Relaxed surfaces of BaLaY3Si3O13 (P-3)

Miller indices refer to the conventional cell with roughly a = 9.5 Å, c = 7.2 Å. A slab's termination, or an adsorbate's site, needn't be the most stable one. Unless it was free, the lattice is the bulk crystal's, which may come from another functional.

A (0001) slab (4 Ba, 4 La, 52 O, 12 Si and 12 Y atoms), relaxed in r2SCAN:
84
Lattice="9.4477 0 0 -4.7239 8.182 0 0 0 30.0802" pbc="T T F"
Ba 0 5.455 7.839
O 0.514 2.871 8.473
O -2.494 6.301 8.473
O 1.98 7.191 8.473
O 6.081 1.416 9.6
O 2.909 2.208 9.6
O 5.181 4.559 9.6
O 0 0 9.737
Si 1.572 3.125 9.68
Si -2.804 5.258 9.68
Si 1.232 7.981 9.68
O -1.553 4.214 9.806
O 1.851 4.73 9.806
O -0.298 7.42 9.806
Y -1.085 1.908 9.875
Y 3.614 6.288 9.875
Y -2.529 8.168 9.875
O 0.717 2.717 11.039
O -2.73 6.203 11.039
O 2.013 7.445 11.039
La 4.724 2.727 11.138
La 0 5.455 11.471
O 2.66 0.767 11.962
O 7.453 1.921 11.962
O 4.058 5.495 11.962
O 5.042 0.821 13.046
O 2.913 3.405 13.046
O 6.216 3.956 13.046
Si 3.557 0.183 13.195
Si 7.511 2.99 13.195
O -0.528 3.784 13.159
Si 3.103 5.01 13.195
O 1.711 5.833 13.159
O -1.183 6.747 13.159
O 0 0 13.272
Y 1.078 1.943 13.277
Y -3.58 6.277 13.277
Y 2.502 8.144 13.277
O 2.773 0.703 14.537
O 7.452 2.05 14.537
O 3.946 5.429 14.537
Ba 4.724 2.727 14.948
Ba 0 5.455 15.132
O 0.778 2.753 15.543
O -2.729 6.132 15.543
O 1.951 7.479 15.543
O 0 0 16.808
Y 2.222 0.038 16.804
Y 8.304 1.905 16.804
Y 3.646 6.239 16.804
O 5.907 1.435 16.921
O 3.013 2.349 16.921
Si 1.621 3.172 16.885
O 5.252 4.398 16.921
Si -2.787 5.192 16.885
Si 1.166 7.999 16.885
O -1.492 4.226 17.034
O 1.81 4.777 17.034
O -0.318 7.361 17.034
O 0.666 2.687 18.118
O -2.73 6.261 18.118
O 2.063 7.415 18.118
La 4.724 2.727 18.609
La 0 5.455 18.942
O 2.711 0.737 19.041
O 7.454 1.979 19.041
O 4.007 5.465 19.041
Y 7.253 0.014 20.205
Y 1.109 1.894 20.205
Y 5.809 6.274 20.205
O 0 0 20.343
O 5.022 0.762 20.274
O 2.873 3.452 20.274
O 6.277 3.968 20.274
Si 3.492 0.201 20.4
Si 7.528 2.924 20.4
Si 3.152 5.057 20.4
O -0.457 3.623 20.48
O 1.815 5.974 20.48
O -1.357 6.766 20.48
O 2.743 0.991 21.607
O 7.218 1.88 21.607
O 4.21 5.311 21.607
Ba 4.724 2.727 22.241

A (0001) slab (4 Ba, 4 La, 52 O, 12 Si and 12 Y atoms), relaxed in r2SCAN with the first 34 atoms held:
84
Lattice="9.4477 0 0 -4.7239 8.182 0 0 0 29.6709" pbc="T T F"
O 5.035 0.779 13.176
O 2.881 3.432 13.176
O -0.497 3.768 13.211
O 6.255 3.971 13.176
O 1.709 5.868 13.211
O -1.212 6.728 13.211
O 0 0 13.321
Si 3.528 0.164 13.261
Y 1.073 1.924 13.317
Si 7.541 2.973 13.261
Si 3.102 5.044 13.261
Y -3.594 6.291 13.317
Y 2.521 8.149 13.317
O 2.739 0.691 14.596
O 7.48 2.027 14.596
O 3.953 5.464 14.596
Ba 4.724 2.727 15.075
Ba 0 5.455 15.144
O 0.771 2.718 15.623
O -2.756 6.155 15.623
O 1.985 7.491 15.623
O 0 0 16.898
Y 2.203 0.033 16.902
Y 8.318 1.891 16.902
Y 3.651 6.258 16.902
O 5.936 1.454 17.008
O 3.015 2.314 17.008
Si 1.622 3.138 16.958
O -1.531 4.211 17.043
O 5.221 4.414 17.008
O 1.843 4.75 17.043
Si -2.818 5.209 16.958
O -0.311 7.403 17.043
Si 1.196 8.018 16.958
Ba 4.724 2.727 7.694
Ba 0 5.455 7.829
O 0.538 2.864 8.482
O -2.513 6.284 8.482
O 1.975 7.216 8.482
O 6.001 1.449 9.523
O 2.978 2.261 9.523
O 5.192 4.472 9.523
Si 1.591 3.139 9.683
Si -2.801 5.235 9.683
Si 1.21 7.99 9.683
O 0 0 9.76
O -1.552 4.197 9.813
O 1.865 4.74 9.813
O -0.314 7.428 9.813
Y -1.065 1.905 9.933
Y 3.607 6.307 9.933
Y -2.542 8.152 9.933
O 0.776 2.666 11.031
O -2.803 6.177 11.031
O 2.027 7.521 11.031
La 4.724 2.727 11.556
La 0 5.455 11.581
O 2.747 0.802 11.955
O 7.38 1.978 11.955
O 4.045 5.402 11.955
O 0.647 2.658 18.155
O -2.745 6.293 18.155
O 2.099 7.413 18.155
La 4.724 2.727 18.911
La 0 5.455 19.045
O 2.723 0.736 19.068
O 7.449 1.99 19.068
O 4 5.456 19.068
O 0 0 20.186
Y 7.235 0.014 20.331
O 5.014 0.668 20.258
Y 1.118 1.91 20.331
O 2.795 3.505 20.258
O 6.362 4.009 20.258
Y 5.819 6.258 20.331
Si 3.483 0.154 20.438
Si 7.573 2.939 20.438
Si 3.116 5.089 20.438
O -0.416 3.656 20.476
O 1.765 5.993 20.476
O -1.349 6.714 20.476
O 2.547 0.782 21.59
O 7.497 1.815 21.59
O 4.127 5.585 21.59
